Relaxed surfaces of Ru2SeS3 (R-3)

Miller indices refer to the conventional cell with roughly a = 8.0 Å, c = 9.8 Å. A slab's termination, or an adsorbate's site, needn't be the most stable one. Unless it was free, the lattice is the bulk crystal's, which may come from another functional.

A (10-11) slab (8 Ru, 12 S and 4 Se atoms), relaxed in r2SCAN+rVV10 with the first 12 atoms held:
24
Lattice="5.7104 0 0 0.0821 5.7098 0 0 0 24.3275" pbc="T T F"
Se 3.69 2.049 10.027
S 0.777 0.52 10.077
Ru 0.164 2.73 10.718
Ru 3.061 5.585 10.718
Se 2.349 3.41 11.408
S 5.262 4.94 11.358
S 2.379 0.496 12.937
S 5.261 2.057 12.919
Ru 3.061 2.688 13.572
Ru 0.246 5.543 13.572
S 0.86 3.319 14.226
S 3.742 4.881 14.208
S 2.309 0.571 7.303
S 5.205 2.106 7.282
Ru 3.061 2.726 7.903
Ru 0.273 5.667 8.013
S 0.834 3.396 8.481
S 3.707 4.96 8.466
S 0.906 0.427 15.79
Se 3.814 1.97 15.769
Ru 0.335 2.691 16.295
Ru 3.234 5.441 16.289
S 5.347 4.84 16.959
Se 2.456 3.304 17.242

A (02-21) slab (16 Ru, 24 S and 8 Se atoms), relaxed in r2SCAN+rVV10:
48
Lattice="8.0174 0 0 -3.8917 7.0095 0 0 0 26.9466" pbc="T T F"
Se -0.135 4.755 7.278
S 6.115 0.069 7.351
S 2.552 1.486 7.534
S 4.135 4.674 8.009
Ru 4.111 0.027 8.42
Ru 1.954 3.54 8.505
Ru -1.889 3.582 8.608
Ru 4.115 6.959 8.659
S 0.035 2.326 9.102
Se 5.014 1.802 9.719
S 1.209 5.336 9.84
S -1.846 6.822 9.814
Se 3.067 2.905 10.526
S -1.875 4.735 10.535
S 3.065 6.364 10.553
S 0.065 2.314 11.307
Ru 2.071 1.135 11.814
Ru 6.058 1.154 11.807
Ru 4.117 4.647 11.816
Ru 0.13 4.651 11.843
S 0.176 6.987 12.349
S 5.194 2.956 13.087
S 2.136 4.54 13.121
Se -2.867 6.401 13.079
S 2.107 2.4 13.825
Se 7.11 0.539 13.868
S -0.951 3.985 13.86
S 0.175 6.963 14.597
Ru 0.126 2.294 15.13
Ru 4.112 2.29 15.103
Ru -1.815 5.786 15.139
Ru 2.172 5.806 15.132
S 4.177 4.627 15.64
S 1.178 0.577 16.394
S 6.118 2.206 16.411
Se 1.175 4.035 16.421
S 6.089 0.119 17.133
S 3.034 1.605 17.106
Se -0.771 5.139 17.228
S 4.207 4.615 17.845
Ru 6.132 3.358 18.339
Ru -3.764 6.991 18.287
Ru 2.289 3.401 18.442
Ru 0.131 6.914 18.527
S 0.108 2.267 18.937
S 1.691 5.455 19.413
S -1.873 6.872 19.595
Se 4.378 2.185 19.668

A (01-12) slab (12 Ru, 18 S and 6 Se atoms), relaxed in r2SCAN+rVV10 with the first 14 atoms held:
36
Lattice="5.7104 0 0 0 8.1336 0 0 0 26.5699" pbc="T T F"
Se 2.349 4.067 11.218
S 5.261 2.042 11.344
S 0.859 7.009 12.249
Ru 3.061 2.033 12.252
S 5.262 5.191 12.256
Ru 3.061 6.1 12.252
S 0.86 2.024 13.161
Se 3.772 0 13.287
S 3.742 3.149 14.244
Ru 0.246 0 14.256
Ru 0.246 4.067 14.256
S 2.461 4.985 14.269
Se 2.431 0 15.226
S 5.343 6.109 15.352
Se 2.455 8.032 7.153
S 5.266 1.115 8.283
Ru 2.976 1.853 8.339
S 0.836 2.826 8.284
Ru 2.733 6.182 8.484
S 0.607 6.123 9.115
Se 3.73 4.033 9.185
Ru 0.186 4.05 10.231
Ru 0.125 0 10.28
S 2.352 0.919 10.28
S 3.607 7.189 10.282
S 5.306 1.131 16.209
S 0.93 2.971 16.189
Ru 3.114 2.066 16.264
Ru 3.167 6.091 16.282
S 0.957 6.099 17.175
Se 3.711 4.067 17.605
Ru 0.252 0.126 18.092
Ru 0.388 3.939 18.096
S 2.588 0.879 18.244
S 3.832 7.285 18.205
S 0.105 2.053 19.145

A (11-20) slab (12 Ru, 18 S and 6 Se atoms), relaxed in r2SCAN+rVV10 with the first 14 atoms held:
36
Lattice="5.7104 0 0 -0.1643 8.0157 0 0 0 26.8265" pbc="T T F"
S 3.496 0.012 11.277
S 0.53 6.015 11.483
S 0.613 1.096 12.401
Ru 2.814 2.004 12.392
S 5.015 2.912 12.383
Ru 2.732 6.012 12.392
S 4.934 6.008 13.301
S 2.133 3.995 13.507
Ru 0 0 14.425
Se 3.526 0.969 14.425
Ru -0.082 4.008 14.425
Se 2.02 7.046 14.425
S 3.413 4.02 15.344
S 0.612 2.007 15.55
S 2.998 3.956 7.38
S 0.444 5.171 8.343
Ru 2.97 2.02 8.408
Ru 2.73 5.967 8.368
S 4.913 6.893 8.353
S 5.082 2.01 9.194
S 2.011 7.996 9.406
Se 2.123 3.012 10.349
Ru -0.067 4.015 10.347
Ru 5.681 0.005 10.376
Se 3.452 4.989 10.352
S 0.575 5.068 16.424
S 4.955 6.93 16.382
Ru 2.787 2.024 16.481
Ru 2.762 5.983 16.463
S 4.963 2.048 17.35
S 2.152 7.981 17.605
Ru -0.032 7.956 18.213
Ru -0.055 4.148 18.345
Se 2.045 2.984 18.624
Se 3.32 5.015 18.671
S 0.138 6.117 19.359
